Relaxed structures from a DFT study of Ga on Si's site next to Zn on Si's site in Si (Fd-3m)

They can include metastable forms and reference structures, such as a clean host or a free molecule. Learned potentials proposed many of the starting structures, and made any amorphous part.

A periodic cell (GaSi254Zn, net moment 1 μB), relaxed in r2SCAN:
256
Lattice="-10.8885 10.8885 10.8885 10.8885 -10.8885 10.8885 10.8885 10.8885 -10.8885" pbc="T T T"
Si 10.855 10.863 -10.794
Si 9.477 9.534 -9.474
Si 10.846 8.17 -8.13
Si 9.504 6.802 -6.778
Si 6.78 9.526 -6.781
Si 12.246 9.528 -6.801
Si 9.522 12.252 -6.799
Si 5.442 5.446 -5.444
Si 10.886 5.444 -5.439
Si 8.149 8.168 -5.427
Si 5.427 10.888 -5.429
Si 4.084 4.083 -4.084
Si 9.528 4.082 -4.079
Si 6.795 6.805 -4.072
Si 12.251 6.805 -4.082
Si 4.072 9.526 -4.073
Si 9.525 9.528 -4.08
Si 6.804 12.247 -4.08
Si 5.46 2.736 -2.727
Si 10.89 2.722 -2.721
Si 2.719 5.439 -2.721
Si 13.613 5.443 -2.723
Si 8.172 5.451 -2.721
Si 5.436 8.166 -2.714
Si 10.89 8.169 -2.723
Si 2.718 10.89 -2.717
Si 8.165 10.888 -2.719
Si 5.445 13.608 -2.723
Si 4.105 1.373 -1.375
Si 9.53 1.362 -1.361
Si 14.973 1.362 -1.364
Si 1.362 4.075 -1.36
Si 6.816 4.093 -1.36
Si 12.251 4.084 -1.362
Si 4.079 6.802 -1.359
Si 9.531 6.811 -1.36
Si 1.361 9.526 -1.361
Si 6.803 9.528 -1.359
Si 4.083 12.251 -1.359
Si 1.361 14.975 -1.361
Si 20.429 1.342 -1.325
Si 5.471 0.031 -0.008
Si 10.888 -0.001 0
Si 16.331 0.002 0
Si 2.717 2.704 -0.005
Si 8.179 2.735 -0.002
Si 13.611 2.722 -0.002
Si 19.051 2.721 0.002
Si 0 5.439 -0.002
Si 5.441 5.441 0
Si 10.894 5.449 -0.002
Si 2.723 8.165 0.001
Si 8.165 8.168 0
Si 0.005 10.89 -0.004
Si 5.444 10.891 0.002
Si 2.72 13.614 -0.002
Ga 2.857 18.912 0.135
Si 4.071 14.993 1.35
Si 9.529 -1.362 1.363
Si 4.098 -1.264 1.376
Si 1.347 1.373 1.384
Si 6.826 1.379 1.363
Si 12.252 1.358 1.357
Si 17.688 1.363 1.365
Si -1.363 4.083 1.362
Si 4.079 4.075 1.357
Si 9.536 4.092 1.361
Si 14.971 4.084 1.358
Si 1.363 6.802 1.357
Si 6.803 6.806 1.36
Si 12.251 6.809 1.361
Si -1.351 9.526 1.35
Si 4.084 9.529 1.362
Si 9.524 9.53 1.362
Si 1.363 12.251 1.361
Si 6.802 12.256 1.363
Si 1.261 17.688 1.38
Si 5.434 -2.702 2.712
Si 10.887 -2.726 2.725
Si 16.327 -2.722 2.726
Si 2.714 0.031 2.749
Si 8.17 0.002 2.723
Si 13.608 -0.006 2.719
Si -0.005 2.736 2.738
Si 5.444 2.723 2.722
Si 10.888 2.718 2.716
Si 16.327 2.723 2.722
Si -2.722 5.446 2.72
Si 2.722 5.441 2.72
Si 8.166 5.446 2.72
Si 13.612 5.445 2.718
Si 0.008 8.166 2.715
Si 5.445 8.166 2.723
Si 10.889 8.171 2.72
Si -2.707 10.888 2.705
Si 2.724 10.891 2.723
Si 8.167 10.894 2.725
Si -0.001 13.608 2.723
Si 5.437 13.625 2.715
Si -2.727 16.331 2.726
Si 2.699 16.346 2.714
Si 19.016 0.004 2.758
Si 14.967 -4.084 4.085
Si 6.807 -1.357 4.085
Si 12.248 -1.364 4.084
Si 4.085 1.379 4.104
Si 9.531 1.362 4.086
Si 14.969 1.353 4.077
Si -4.082 4.082 4.08
Si 1.361 4.093 4.094
Si 6.807 4.087 4.085
Si 12.254 4.076 4.073
Si -1.35 6.805 4.073
Si 4.082 6.806 4.081
Si 9.529 6.809 4.082
Si -4.059 9.526 4.058
Si 1.363 9.528 4.081
Si 6.806 9.532 4.084
Si -1.359 12.247 4.082
Si 4.085 12.256 4.08
Si -4.087 14.97 4.085
Si 1.357 14.973 4.085
Si 2.72 -2.719 5.446
Si 8.166 -2.725 5.444
Si 13.607 -2.724 5.447
Si -0.003 0.002 5.447
Si 5.445 0.002 5.448
Si 10.889 -0.002 5.446
Si -2.725 2.724 5.449
Si 8.166 2.722 5.444
Si 13.609 2.71 5.432
Si -5.441 5.443 5.439
Si 5.442 5.446 5.444
Si 10.886 5.433 5.427
Si 0 5.451 5.45
Si -2.705 8.168 5.427
Si 2.722 8.168 5.443
Si 8.167 8.166 5.445
Si 0.003 10.888 5.443
Si 5.447 10.894 5.445
Si -2.717 13.612 5.442
Si 2.723 13.613 5.443
Si 2.72 2.735 5.457
Si 6.806 -4.089 6.802
Si 12.247 -4.088 6.805
Si 4.085 -1.362 6.807
Si 9.527 -1.363 6.805
Si 1.361 1.362 6.808
Si 6.807 1.362 6.809
Si 12.249 1.36 6.806
Si -1.358 4.082 6.807
Si 4.083 4.092 6.814
Si 9.529 4.087 6.807
Si 14.976 4.064 6.785
Si -4.057 6.802 6.782
Si 1.362 6.811 6.809
Si 6.804 6.809 6.807
Si 12.259 6.79 6.786
Si -6.752 9.534 6.756
Si -1.358 9.528 6.803
Si 4.084 9.53 6.802
Si 9.545 9.516 6.823
Si 6.816 12.244 6.812
Si -4.078 12.252 6.8
Si 1.362 12.251 6.804
Si 4.086 14.974 6.801
Si 13.612 5.417 8.134
Si -5.408 8.17 8.124
Si -8.072 10.863 8.133
Si 8.17 -5.454 8.163
Si 5.447 -2.726 8.165
Si 10.888 -2.726 8.166
Si 2.722 -0.001 8.166
Si 8.168 -0.002 8.167
Si 0.001 2.722 8.169
Si 5.438 2.718 8.167
Si 10.888 2.723 8.167
Si -2.717 5.444 8.164
Si 2.72 5.449 8.172
Si 8.149 5.433 8.164
Si 10.874 8.085 8.152
Si -0.001 8.169 8.169
Si 5.442 8.171 8.167
Si -2.719 10.89 8.163
Si 2.723 10.89 8.165
Si 8.18 10.884 8.181
Si 5.448 13.61 8.163
Si -6.786 6.799 9.428
Si 6.804 -6.806 9.527
Si 4.083 -4.083 9.526
Si 9.527 -4.088 9.525
Si 1.36 -1.359 9.528
Si 6.806 -1.364 9.526
Si -1.363 1.362 9.528
Si 4.079 1.358 9.53
Si 9.528 1.36 9.527
Si -4.082 4.084 9.523
Si 1.36 4.084 9.529
Si 6.795 4.076 9.532
Si -1.36 6.805 9.529
Si 4.082 6.809 9.529
Si 9.508 6.79 9.538
Si -4.079 9.528 9.524
Si 1.362 9.529 9.527
Si 6.805 9.527 9.531
Si 5.444 -5.444 10.887
Si 2.722 -2.721 10.887
Si 8.169 -2.724 10.885
Si -0.002 0.002 10.889
Si 5.44 -0.006 10.886
Si -2.723 2.724 10.889
Si 2.72 2.722 10.889
Si 8.154 2.71 10.887
Si -0.002 5.443 10.891
Si 5.44 5.445 10.89
Si 10.856 5.417 10.89
Si -5.453 5.458 10.866
Si -2.721 8.169 10.886
Si 2.72 8.167 10.889
Si 8.159 8.169 10.898
Si 6.806 -4.084 12.246
Si 4.081 -1.363 12.249
Si 6.799 1.353 12.247
Si 4.08 4.084 12.249
Si -4.097 6.817 12.239
Si 1.36 6.805 12.25
Si 4.082 9.526 12.248
Si 1.358 1.362 12.251
Si -1.366 4.085 12.252
Si 9.507 4.064 12.254
Si 6.799 6.804 12.254
Si 5.448 -2.722 13.605
Si 2.722 0.002 13.609
Si -0.003 2.722 13.614
Si 5.444 2.723 13.606
Si 2.72 5.444 13.611
Si -2.733 5.45 13.605
Si 4.087 -4.085 14.966
Si 1.364 -1.361 14.972
Si -1.355 1.356 14.982
Si 4.087 1.363 14.966
Si -4.084 4.085 14.971
Si 1.361 4.082 14.971
Si -6.816 6.817 14.958
Si -1.365 6.8 14.973
Si 2.732 -2.72 16.326
Si 0.014 -0.005 16.347
Si 5.48 0.004 16.294
Si -2.721 2.72 16.335
Si 2.724 2.721 16.329
Si -0.003 5.435 16.336
Si -5.45 5.45 16.322
Si 1.397 1.342 17.708
Si -1.351 4.063 17.705
Si 0.013 2.69 19.069
Zn 1.223 -1.169 20.278

A periodic cell (GaSi254Zn, charge -1), relaxed in r2SCAN:
256
Lattice="-10.8885 10.8885 10.8885 10.8885 -10.8885 10.8885 10.8885 10.8885 -10.8885" pbc="T T T"
Si 9.528 9.53 -9.528
Si 10.894 8.173 -8.166
Si 9.534 6.814 -6.806
Si 8.155 8.168 -5.457
Si 5.447 5.447 -5.444
Si 10.89 5.445 -5.446
Si 8.166 13.609 -5.446
Si 5.443 16.307 -5.421
Si 4.086 4.083 -4.083
Si 9.529 4.083 -4.083
Si 14.969 4.084 -4.082
Si 6.803 6.807 -4.083
Si 12.247 6.803 -4.084
Si 9.51 9.526 -4.101
Si 6.796 12.248 -4.09
Si 4.084 14.953 -4.066
Si 5.447 2.722 -2.719
Si 10.89 2.72 -2.722
Si 16.336 2.731 -2.719
Si 2.721 5.443 -2.723
Si 8.163 5.443 -2.723
Si 13.613 5.447 -2.719
Si 5.442 8.167 -2.721
Si 10.865 8.167 -2.747
Si 2.719 10.886 -2.721
Si 8.152 10.887 -2.737
Si 5.442 13.598 -2.711
Si 2.723 16.318 -2.708
Si 4.081 1.362 -1.362
Si 9.534 1.36 -1.352
Si 14.974 1.366 -1.362
Si 6.803 4.083 -1.359
Si 12.247 4.082 -1.363
Si 4.081 6.805 -1.361
Si 9.526 6.801 -1.365
Si 6.804 9.527 -1.361
Si 12.218 9.51 -1.389
Si 4.081 12.241 -1.353
Si 9.507 12.25 -1.38
Si 1.362 14.964 -1.352
Si 6.803 14.971 -1.359
Si 14.928 6.83 -1.336
Si 10.894 0 0.007
Si 16.333 0.003 -0.001
Si 2.718 2.724 -0.002
Si 8.155 2.709 0.002
Si 13.613 2.727 0.001
Si 5.442 5.445 0.001
Si 10.865 5.419 0.001
Si 2.719 8.165 -0.001
Si 8.167 8.164 -0.002
Si 13.523 8.179 0.013
Si 5.445 10.885 0.004
Si 10.862 10.883 -0.04
Si 2.722 13.604 0.007
Si 8.163 13.611 -0.003
Si 0.012 16.343 0.002
Si 12.218 6.777 1.344
Si 4.084 -1.362 1.363
Si 9.528 -1.362 1.364
Si 14.972 -1.36 1.36
Si 1.361 1.36 1.361
Si 6.797 1.352 1.363
Si 12.253 1.364 1.363
Si 17.694 1.366 1.359
Si -1.362 4.084 1.363
Si 4.08 4.083 1.361
Si 9.51 4.065 1.36
Si 14.969 4.092 1.364
Si 1.356 6.804 1.359
Si 6.804 6.805 1.361
Si 4.082 9.526 1.36
Si 9.53 9.525 1.359
Si 1.358 12.246 1.363
Si 6.806 12.25 1.363
Si -1.343 14.989 1.36
Si 4.083 14.971 1.364
Si 1.369 17.702 1.363
Si 5.445 -2.723 2.725
Si 10.887 -2.724 2.726
Si 2.722 -0.001 2.723
Si 8.165 -0.002 2.725
Si 13.611 0.001 2.722
Si 19.053 0.002 2.72
Si 0 2.722 2.72
Si 5.437 2.716 2.722
Si 10.888 2.722 2.723
Si 16.332 2.727 2.72
Si 2.719 5.445 2.72
Si 8.152 5.429 2.721
Si 13.609 5.455 2.723
Si 10.862 8.126 2.717
Si -0.005 8.167 2.72
Si 5.445 8.17 2.719
Si 2.721 10.888 2.722
Si 8.169 10.885 2.719
Si 0 13.611 2.723
Si 5.446 13.612 2.726
Si -2.708 16.346 2.721
Si 2.724 16.334 2.725
Si 4.085 -4.084 4.088
Si 9.527 -4.088 4.089
Si 14.969 -4.084 4.084
Si 1.364 -1.36 4.086
Si 6.806 -1.363 4.088
Si 12.25 -1.361 4.083
Si 17.686 -1.36 4.075
Si -1.36 1.36 4.083
Si 4.081 1.357 4.086
Si 9.529 1.36 4.083
Si 14.97 1.364 4.08
Si -4.082 4.082 4.086
Si 1.362 4.082 4.083
Si 6.796 4.076 4.082
Si 12.252 4.087 4.081
Si -1.361 6.803 4.086
Si 4.081 6.813 4.075
Si 9.507 6.786 4.084
Si 14.989 6.777 4.114
Si 12.24 9.427 4.092
Si -4.055 9.51 4.114
Si 1.358 9.529 4.08
Si 6.806 9.53 4.084
Si -1.365 12.247 4.081
Si 4.083 12.249 4.083
Si -4.064 14.992 4.084
Si 1.361 14.97 4.083
Si 2.724 -2.722 5.449
Si 13.607 -2.724 5.446
Si 0 0.001 5.445
Si 5.443 -0.002 5.449
Si 10.888 -0.002 5.444
Si 16.325 0 5.438
Si 2.721 2.722 5.445
Si 8.166 2.72 5.443
Si 13.609 2.722 5.444
Si 0.001 5.445 5.442
Si 10.886 5.44 5.446
Si 5.442 5.455 5.432
Si 2.722 8.173 5.438
Si 8.163 8.164 5.445
Si 0 10.889 5.444
Si 5.446 10.892 5.446
Si 10.901 10.861 5.431
Si -2.719 13.612 5.446
Si 2.724 13.61 5.444
Si 5.448 -5.441 5.453
Si 8.163 -2.726 5.453
Si 13.616 8.126 5.471
Si -2.697 8.167 5.468
Si -5.404 10.883 5.471
Si 9.527 -6.805 6.806
Si 6.792 -4.071 6.826
Si 12.244 -4.088 6.805
Si 4.08 -1.359 6.814
Si 9.526 -1.359 6.806
Si 14.969 -1.362 6.805
Si 1.363 1.358 6.809
Si 6.807 1.363 6.805
Si 12.25 1.36 6.804
Si -1.362 4.083 6.803
Si 4.084 4.1 6.787
Si 9.527 4.081 6.806
Si -4.08 6.801 6.807
Si 1.362 6.814 6.798
Si 6.803 6.807 6.805
Si 12.249 6.786 6.826
Si -6.803 9.525 6.802
Si -1.343 9.526 6.823
Si 4.083 9.53 6.805
Si 9.527 9.524 6.806
Si 1.361 12.249 6.804
Si -4.064 12.25 6.826
Si 6.809 12.255 6.805
Si 5.443 2.746 8.141
Si 8.162 -5.44 8.171
Si 5.429 -2.707 8.2
Si 10.879 -2.726 8.17
Si 2.721 0.001 8.177
Si 8.163 -0.002 8.169
Si -0.002 2.724 8.163
Si 10.89 2.72 8.167
Si -2.722 5.443 8.169
Si 8.167 5.447 8.166
Si 2.723 5.458 8.152
Si -5.443 8.164 8.165
Si 0.012 8.168 8.177
Si 5.443 8.168 8.167
Si 10.888 8.164 8.169
Si -8.163 10.885 8.164
Si -2.708 10.887 8.18
Si 2.724 10.891 8.168
Si 8.167 10.889 8.166
Si 9.527 -9.522 9.523
Si 6.792 -6.784 9.54
Si 12.244 -6.805 9.523
Si 9.506 -4.071 9.54
Si 12.245 -1.363 9.527
Si 4.1 1.392 9.499
Si 9.528 1.363 9.526
Si 1.36 4.103 9.508
Si 6.809 4.085 9.524
Si -6.805 6.805 9.528
Si -1.361 6.807 9.529
Si 4.084 6.806 9.527
Si 9.527 6.807 9.53
Si -9.528 9.53 9.527
Si -4.083 9.527 9.528
Si 1.369 9.529 9.535
Si 6.805 9.529 9.527
Si 6.78 -1.318 9.552
Si 2.727 2.748 10.848
Si 10.887 -10.885 10.887
Si 8.163 -8.157 10.885
Si 5.429 -5.411 10.903
Si 10.879 -5.441 10.885
Si 8.133 -2.707 10.903
Si 10.883 -0.002 10.889
Si 5.431 0.087 10.902
Si 8.192 2.746 10.889
Si -5.445 5.445 10.89
Si 0 5.447 10.886
Si 5.446 5.443 10.887
Si -8.163 8.17 10.888
Si -2.723 8.167 10.89
Si 2.725 8.165 10.893
Si 8.165 8.168 10.89
Si -5.449 10.885 10.888
Zn 4.25 -1.528 12.082
Si 1.352 1.37 12.149
Si 6.833 1.392 12.232
Si -1.362 4.083 12.247
Si 4.085 4.08 12.248
Si 6.805 6.806 12.249
Si 6.781 -4.059 12.293
Si 9.518 -1.359 12.252
Si -4.083 6.805 12.251
Si 1.36 6.804 12.252
Si 8.163 -5.442 13.608
Si 8.155 0.001 13.612
Si 0.013 2.709 13.583
Si 5.484 2.748 13.605
Si -2.721 5.443 13.612
Si 2.725 5.441 13.607
Si 5.44 8.165 13.608
Si 5.431 -2.709 13.698
Ga 2.58 0.142 13.753
Si -1.342 1.349 14.96
Si 4.183 1.37 14.981
Si -4.079 4.083 14.977
Si 1.373 4.063 14.96
Si -2.708 2.715 16.326
Si 2.749 2.709 16.32
Si 0.007 5.43 16.326
Si 1.373 1.349 17.674
Si 0.007 2.715 19.041
